Relaxed structures: P-62m TaN(10-10) on Cmcm Ca3VN3(010)

3 cells of TaN(10-10) on 1 of Ca3VN3(010), with [1-210] along [001]; the film is strained by −2.5% and −2.8% in the plane and +2.1% along its normal. The learned potential PET-MAD placed the film on the substrate, for up to three pairs of terminations. DFT then relaxed up to 6 Å on each side of the interface, with the rest of the substrate held and the rest of the film rigid, and the same atoms of each slab alone.

The interface (30 Ca, 57 N, 27 Ta and 10 V atoms), relaxed in r2SCAN+rVV10:
124
Lattice="5.0464 0 0 0 8.4955 0 0 0 51.2" pbc="T T F"
Ca 1.262 4.247 6.568
N 1.256 1.682 6.939
Ca 3.784 1.919 6.853
N 3.778 4.245 6.92
Ca 3.787 6.57 6.852
N 1.251 6.802 6.938
V 1.265 8.492 7.586
V 3.788 4.245 8.709
N 3.784 2.587 9.417
N 3.783 5.906 9.413
N 1.261 8.493 9.394
Ca 1.263 2.417 9.484
Ca 1.26 6.073 9.483
Ca 3.786 8.493 9.577
Ca 1.262 0 11.787
Ca 3.785 2.432 11.861
Ca 3.785 6.063 11.861
N 3.785 0 11.979
N 1.262 2.604 11.952
N 1.262 5.891 11.952
V 1.262 4.248 12.703
V 3.785 0 13.792
N 3.785 1.643 14.543
N 1.262 4.248 14.516
N 3.785 6.852 14.543
Ca 1.262 1.815 14.634
Ca 1.262 6.68 14.634
Ca 3.785 4.248 14.708
Ca 1.262 4.248 16.945
Ca 3.785 1.815 17.019
Ca 3.785 6.68 17.019
N 1.262 1.643 17.11
N 3.785 4.248 17.138
N 1.262 6.852 17.11
V 1.262 0 17.862
V 3.785 4.248 18.951
N 1.262 0 19.675
N 3.785 2.604 19.702
N 3.785 5.891 19.702
Ca 1.262 2.432 19.793
Ca 1.262 6.063 19.793
Ca 3.785 0 19.867
Ca 1.262 0 22.104
Ca 3.785 2.432 22.178
Ca 3.785 6.063 22.178
N 3.785 0 22.296
N 1.262 2.604 22.269
N 1.262 5.891 22.269
V 1.262 4.248 23.02
V 3.785 0 24.109
N 1.262 4.248 24.833
N 3.785 1.643 24.86
N 3.785 6.852 24.86
Ca 1.262 1.815 24.952
Ca 3.785 4.248 25.026
Ca 1.262 6.68 24.952
Ca 3.788 1.85 27.241
Ca 3.788 6.648 27.237
N 1.258 1.683 27.334
N 1.258 6.816 27.33
Ca 1.261 4.25 27.477
N 3.775 4.25 27.83
V 1.277 0 28.057
V 3.797 4.252 29.662
N 1.381 8.493 29.788
Ca 3.813 8.484 29.963
Ca 1.338 2.341 30.582
Ca 1.338 6.149 30.591
N 3.836 2.755 30.84
N 3.837 5.752 30.84
Ta 3.993 4.253 32.503
Ta 4.017 1.478 32.632
N 0.944 4.253 32.578
Ta 4.017 7.027 32.635
N 0.918 1.427 32.668
N 0.918 7.079 32.67
Ta 1.414 0.005 34.075
Ta 1.424 2.846 34.072
Ta 1.424 5.66 34.073
N 3.014 4.253 34.337
N 2.988 1.43 34.379
N 2.988 7.077 34.381
N 0.465 1.421 35.389
N 0.464 4.253 35.374
N 0.465 7.085 35.389
Ta 3.966 0.006 35.639
Ta 3.966 2.839 35.639
Ta 3.966 5.668 35.64
Ta 1.429 1.423 37.171
N 3.441 1.424 37.17
Ta 1.431 4.252 37.163
N 3.443 4.254 37.166
Ta 1.429 7.08 37.171
N 3.441 7.084 37.17
Ta 3.958 0.008 38.683
Ta 3.958 2.84 38.683
Ta 3.958 5.671 38.683
N 0.468 1.416 38.967
N 0.468 4.248 38.967
N 0.468 7.08 38.967
N 2.991 1.415 39.943
N 2.991 4.247 39.943
N 2.991 7.079 39.943
Ta 1.439 0.002 40.235
Ta 1.439 2.833 40.235
Ta 1.439 5.665 40.235
Ta 3.952 1.415 41.734
Ta 3.952 4.247 41.734
Ta 3.952 7.078 41.734
N 0.923 1.417 41.775
N 0.923 4.249 41.775
N 0.923 7.081 41.775
Ta 1.509 0.002 43.288
Ta 1.509 2.834 43.288
Ta 1.509 5.666 43.288
N 3.075 1.418 43.623
N 3.075 4.25 43.623
N 3.075 7.082 43.623
Ta 4.197 0.006 44.639
N 0.616 1.417 44.617
Ta 4.197 2.837 44.639
N 0.616 4.249 44.617
Ta 4.197 5.669 44.639
N 0.616 7.081 44.617

The strained slab of P-62m TaN(10-10) alone (27 N and 27 Ta atoms), relaxed in r2SCAN+rVV10:
54
Lattice="5.0464 0 0 0 8.4955 0 0 0 25.6" pbc="T T F"
Ta 3.998 1.421 6.805
Ta 3.998 4.253 6.805
Ta 3.998 7.085 6.805
N 0.87 1.421 6.881
N 0.87 4.253 6.882
N 0.87 7.085 6.882
Ta 1.408 0.005 8.273
Ta 1.408 2.837 8.273
Ta 1.408 5.669 8.273
N 3.015 1.421 8.56
N 3.015 4.253 8.56
N 3.015 7.085 8.56
N 0.469 1.421 9.611
N 0.469 4.253 9.611
N 0.469 7.085 9.611
Ta 3.968 0.006 9.861
Ta 3.968 2.837 9.861
Ta 3.968 5.669 9.861
Ta 1.431 1.42 11.39
N 3.443 1.422 11.385
Ta 1.431 4.252 11.39
N 3.443 4.254 11.385
Ta 1.431 7.083 11.39
N 3.443 7.086 11.385
Ta 3.961 0.008 12.902
Ta 3.961 2.84 12.902
Ta 3.961 5.671 12.902
N 0.471 1.416 13.185
N 0.471 4.248 13.185
N 0.471 7.08 13.185
N 2.994 1.415 14.162
N 2.994 4.247 14.162
N 2.994 7.079 14.162
Ta 1.442 0.002 14.454
Ta 1.442 2.833 14.454
Ta 1.442 5.665 14.454
N 0.926 1.417 15.994
Ta 3.955 1.415 15.953
N 0.926 4.249 15.994
Ta 3.955 4.247 15.953
N 0.926 7.081 15.994
Ta 3.955 7.078 15.953
Ta 1.512 0.002 17.507
Ta 1.512 2.834 17.507
Ta 1.512 5.666 17.507
N 3.079 1.418 17.842
N 3.079 4.25 17.842
N 3.079 7.082 17.842
N 0.619 1.417 18.836
N 0.619 4.249 18.836
N 0.619 7.081 18.836
Ta 4.2 0.006 18.858
Ta 4.2 2.837 18.858
Ta 4.2 5.669 18.858

The interface (30 Ca, 57 N, 27 Ta and 10 V atoms), relaxed in r2SCAN+rVV10:
124
Lattice="5.0464 0 0 0 8.4955 0 0 0 51.2" pbc="T T F"
Ca 1.262 4.247 6.532
Ca 3.784 1.919 6.817
Ca 3.787 6.57 6.816
N 1.256 1.682 6.903
N 3.778 4.245 6.884
N 1.251 6.802 6.902
V 1.265 8.492 7.551
V 3.788 4.245 8.673
Ca 1.263 2.417 9.448
N 3.784 2.587 9.381
N 3.783 5.906 9.377
Ca 1.26 6.073 9.447
N 1.261 8.493 9.358
Ca 3.786 8.493 9.541
Ca 1.262 0 11.751
Ca 3.785 2.432 11.825
Ca 3.785 6.063 11.825
N 3.785 0 11.943
N 1.262 2.604 11.916
N 1.262 5.891 11.916
V 1.262 4.248 12.667
V 3.785 0 13.756
N 3.785 1.643 14.507
N 1.262 4.248 14.48
N 3.785 6.852 14.507
Ca 1.262 1.815 14.598
Ca 1.262 6.68 14.598
Ca 3.785 4.248 14.672
Ca 1.262 4.248 16.91
Ca 3.785 1.815 16.983
Ca 3.785 6.68 16.983
N 1.262 1.643 17.075
N 3.785 4.248 17.102
N 1.262 6.852 17.075
V 1.262 0 17.826
V 3.785 4.248 18.915
N 1.262 0 19.639
N 3.785 2.604 19.666
N 3.785 5.891 19.666
Ca 3.785 0 19.831
Ca 1.262 2.432 19.757
Ca 1.262 6.063 19.757
Ca 1.262 0 22.068
Ca 3.785 2.432 22.142
Ca 3.785 6.063 22.142
N 1.262 2.604 22.233
N 1.262 5.891 22.233
N 3.785 0 22.261
V 1.262 4.248 22.985
V 3.785 0 24.073
N 3.785 1.643 24.825
N 1.262 4.248 24.797
N 3.785 6.852 24.825
Ca 1.262 1.815 24.916
Ca 1.262 6.68 24.916
Ca 3.785 4.248 24.99
Ca 3.785 1.853 27.201
Ca 3.785 6.642 27.201
N 1.261 1.694 27.293
N 1.26 6.801 27.293
Ca 1.257 4.248 27.445
N 3.792 4.248 27.819
V 1.26 0 27.991
N 1.283 -0.001 29.72
V 3.762 4.247 29.653
Ca 3.766 8.493 29.899
Ca 1.332 2.262 30.488
Ca 1.332 6.232 30.489
N 3.797 2.715 30.793
N 3.797 5.78 30.793
Ta 4.111 4.247 32.413
Ta 4.074 1.427 32.56
Ta 4.074 7.067 32.561
N 0.532 -0.001 32.729
N 0.608 2.849 32.708
N 0.608 5.645 32.709
N 3.041 0 33.72
N 3.048 2.861 33.68
N 3.048 5.633 33.68
Ta 1.503 1.413 34.008
Ta 1.506 4.247 34.007
Ta 1.503 7.081 34.008
Ta 3.996 0 35.519
N 0.971 2.83 35.517
Ta 4.002 2.835 35.493
N 0.971 5.663 35.517
Ta 4.002 5.66 35.493
N 0.96 8.495 35.53
Ta 1.494 1.416 37.033
Ta 1.494 4.247 37.032
Ta 1.494 7.077 37.033
N 3.039 0.001 37.319
N 3.048 2.833 37.305
N 3.048 5.664 37.305
N 0.522 2.827 38.294
N 0.522 5.659 38.294
N 0.522 8.491 38.294
Ta 4.013 1.42 38.578
Ta 4.013 4.252 38.578
Ta 4.013 7.083 38.578
Ta 1.48 0 40.092
N 3.48 0.002 40.105
Ta 1.48 2.832 40.092
N 3.48 2.834 40.105
Ta 1.48 5.664 40.092
N 3.48 5.666 40.105
Ta 4.033 1.419 41.624
Ta 4.033 4.25 41.624
Ta 4.033 7.082 41.624
N 0.551 0.002 41.879
N 0.551 2.834 41.879
N 0.551 5.665 41.879
N 3.093 0 42.963
N 3.093 2.832 42.963
N 3.093 5.664 42.963
Ta 1.469 1.418 43.206
Ta 1.469 4.25 43.206
Ta 1.469 7.082 43.206
N 0.854 0.001 44.597
N 0.854 2.833 44.597
N 0.854 5.665 44.597
Ta 4.02 0.001 44.736
Ta 4.02 2.833 44.736
Ta 4.02 5.664 44.736

The strained slab of P-62m TaN(10-10) alone (27 N and 27 Ta atoms), relaxed in r2SCAN+rVV10:
54
Lattice="5.0464 0 0 0 8.4955 0 0 0 25.6" pbc="T T F"
Ta 4.099 1.414 6.705
Ta 4.099 4.246 6.705
Ta 4.099 7.078 6.705
N 0.519 2.829 6.865
N 0.519 5.661 6.865
N 0.519 8.493 6.865
N 2.994 2.83 7.774
N 2.994 5.661 7.774
N 2.994 8.493 7.774
Ta 1.47 1.413 8.144
Ta 1.47 4.245 8.144
Ta 1.47 7.077 8.144
N 0.925 2.829 9.65
Ta 3.96 2.83 9.614
N 0.925 5.661 9.65
Ta 3.96 5.662 9.614
N 0.925 8.493 9.65
Ta 3.96 8.493 9.614
Ta 1.461 1.413 11.166
Ta 1.461 4.245 11.166
Ta 1.461 7.077 11.166
N 3.012 -0.001 11.424
N 3.012 2.831 11.424
N 3.012 5.663 11.424
N 0.487 2.825 12.416
N 0.487 5.657 12.416
N 0.487 8.489 12.416
Ta 3.977 1.418 12.7
Ta 3.977 4.25 12.7
Ta 3.977 7.082 12.7
N 3.444 0.001 14.227
Ta 1.445 2.83 14.214
N 3.444 2.832 14.227
Ta 1.445 5.662 14.214
N 3.444 5.664 14.227
Ta 1.445 8.494 14.214
Ta 3.998 1.417 15.746
Ta 3.998 4.249 15.746
Ta 3.998 7.08 15.746
N 0.516 0 16.001
N 0.516 2.832 16.001
N 0.516 5.664 16.001
N 3.057 2.831 17.086
N 3.057 5.662 17.086
N 3.057 8.494 17.086
Ta 1.434 1.416 17.328
Ta 1.434 4.248 17.328
Ta 1.434 7.08 17.328
N 0.818 0 18.719
N 0.818 2.832 18.719
N 0.818 5.663 18.719
Ta 3.984 2.831 18.858
Ta 3.984 5.663 18.858
Ta 3.984 8.495 18.858

The interface (30 Ca, 57 N, 27 Ta and 10 V atoms), relaxed in r2SCAN+rVV10:
124
Lattice="5.0464 0 0 0 8.4955 0 0 0 51.84" pbc="T T F"
Ca 1.262 4.247 6.771
N 1.256 1.682 7.142
Ca 3.784 1.919 7.056
N 3.778 4.245 7.123
Ca 3.787 6.57 7.055
N 1.251 6.802 7.141
V 1.265 8.492 7.79
V 3.788 4.245 8.912
N 3.784 2.587 9.62
N 3.783 5.906 9.616
N 1.261 8.493 9.597
Ca 1.263 2.417 9.688
Ca 1.26 6.073 9.687
Ca 3.786 8.493 9.78
Ca 1.262 0 11.99
Ca 3.785 2.432 12.064
Ca 3.785 6.063 12.064
N 3.785 0 12.182
N 1.262 2.604 12.155
N 1.262 5.891 12.155
V 1.262 4.248 12.906
V 3.785 0 13.995
N 3.785 1.643 14.746
N 1.262 4.248 14.719
N 3.785 6.852 14.746
Ca 1.262 1.815 14.838
Ca 1.262 6.68 14.838
Ca 3.785 4.248 14.911
Ca 1.262 4.248 17.148
Ca 3.785 1.815 17.222
Ca 3.785 6.68 17.222
N 1.262 1.643 17.314
N 3.785 4.248 17.341
N 1.262 6.852 17.314
V 1.262 0 18.065
V 3.785 4.248 19.154
N 1.262 0 19.878
N 3.785 2.604 19.905
N 3.785 5.891 19.905
Ca 1.262 2.432 19.996
Ca 1.262 6.063 19.996
Ca 3.785 0 20.07
Ca 1.262 0 22.307
Ca 3.785 2.432 22.381
Ca 3.785 6.063 22.381
N 3.785 0 22.5
N 1.262 2.604 22.472
N 1.262 5.891 22.472
V 1.262 4.248 23.224
V 3.785 0 24.312
N 1.262 4.248 25.037
N 3.785 1.643 25.064
N 3.785 6.852 25.064
Ca 1.262 1.815 25.155
Ca 3.785 4.248 25.229
Ca 1.262 6.68 25.155
Ca 3.787 1.828 27.476
Ca 3.787 6.667 27.477
N 1.259 1.69 27.55
Ca 1.255 4.247 27.559
N 1.259 6.804 27.552
N 3.785 4.247 27.862
V 1.269 0 28.25
V 3.781 4.246 29.679
N 1.423 0 29.97
Ca 3.781 0.002 30.329
Ca 1.367 2.328 30.547
Ca 1.367 6.169 30.543
N 3.814 2.693 30.628
N 3.813 5.799 30.628
N 0.613 4.244 32.436
N 0.671 1.477 32.565
N 0.673 7.011 32.565
Ta 4.19 2.783 32.679
Ta 4.191 5.704 32.678
Ta 4.484 8.491 33.088
Ta 1.61 4.244 34.2
N 3.644 4.244 34.227
Ta 1.663 1.457 34.298
Ta 1.663 7.03 34.299
N 3.666 1.447 34.353
N 3.666 7.04 34.352
Ta 4.168 2.84 35.819
Ta 4.168 5.647 35.819
Ta 4.165 8.491 35.875
N 0.682 1.429 36.101
N 0.685 4.244 36.065
N 0.682 7.059 36.102
N 3.194 1.421 37.101
N 3.193 4.243 37.087
N 3.194 7.064 37.101
Ta 1.647 2.833 37.363
Ta 1.647 5.657 37.363
Ta 1.65 8.493 37.364
N 1.125 1.418 38.885
Ta 4.164 1.404 38.884
N 1.125 4.25 38.885
Ta 4.164 4.236 38.884
N 1.125 7.082 38.885
Ta 4.164 7.068 38.884
Ta 1.66 2.83 40.418
Ta 1.66 5.662 40.418
Ta 1.66 8.494 40.418
N 3.218 1.411 40.679
N 3.218 4.243 40.679
N 3.218 7.075 40.679
N 0.704 1.412 41.706
N 0.704 4.244 41.706
N 0.704 7.076 41.706
Ta 4.188 2.829 41.933
Ta 4.188 5.661 41.933
Ta 4.188 8.492 41.933
Ta 1.649 1.413 43.536
N 3.656 1.412 43.457
Ta 1.649 4.245 43.536
N 3.656 4.244 43.457
Ta 1.649 7.077 43.536
N 3.656 7.076 43.457
Ta 4.375 2.83 44.869
Ta 4.375 5.662 44.869
Ta 4.375 8.493 44.869
N 0.654 1.412 45.259
N 0.654 4.244 45.259
N 0.654 7.076 45.259

The strained slab of P-62m TaN(10-10) alone (27 N and 27 Ta atoms), relaxed in r2SCAN+rVV10:
54
Lattice="5.0464 0 0 0 8.4955 0 0 0 25.92" pbc="T T F"
N 0.298 1.411 6.562
N 0.298 4.242 6.56
N 0.298 7.075 6.56
Ta 4.074 2.827 7
Ta 4.078 5.659 7
Ta 4.075 8.491 7
Ta 1.397 1.411 8.291
Ta 1.397 4.243 8.291
Ta 1.397 7.075 8.291
N 3.396 1.411 8.446
N 3.396 4.243 8.445
N 3.396 7.075 8.445
Ta 3.951 2.827 9.926
Ta 3.951 5.659 9.926
Ta 3.951 8.491 9.926
N 0.481 1.412 10.143
N 0.482 4.244 10.143
N 0.482 7.075 10.143
N 2.976 1.411 11.178
N 2.976 4.242 11.178
N 2.976 7.074 11.178
Ta 1.431 2.829 11.437
Ta 1.431 5.66 11.437
Ta 1.431 8.492 11.437
N 0.907 1.417 12.961
Ta 3.946 1.404 12.96
N 0.907 4.249 12.961
Ta 3.946 4.236 12.96
N 0.907 7.081 12.961
Ta 3.946 7.067 12.96
Ta 1.443 2.829 14.494
Ta 1.443 5.661 14.494
Ta 1.443 8.493 14.494
N 3.001 1.411 14.755
N 3.001 4.242 14.755
N 3.001 7.074 14.755
N 0.486 1.412 15.783
N 0.486 4.243 15.783
N 0.486 7.075 15.783
Ta 3.971 2.828 16.01
Ta 3.971 5.66 16.01
Ta 3.971 8.492 16.01
N 3.438 1.412 17.534
N 3.438 4.243 17.534
N 3.438 7.075 17.534
Ta 1.431 1.413 17.613
Ta 1.431 4.245 17.613
Ta 1.431 7.076 17.613
Ta 4.157 2.829 18.946
Ta 4.157 5.661 18.946
Ta 4.157 8.493 18.946
N 0.436 1.412 19.336
N 0.436 4.244 19.336
N 0.436 7.075 19.336
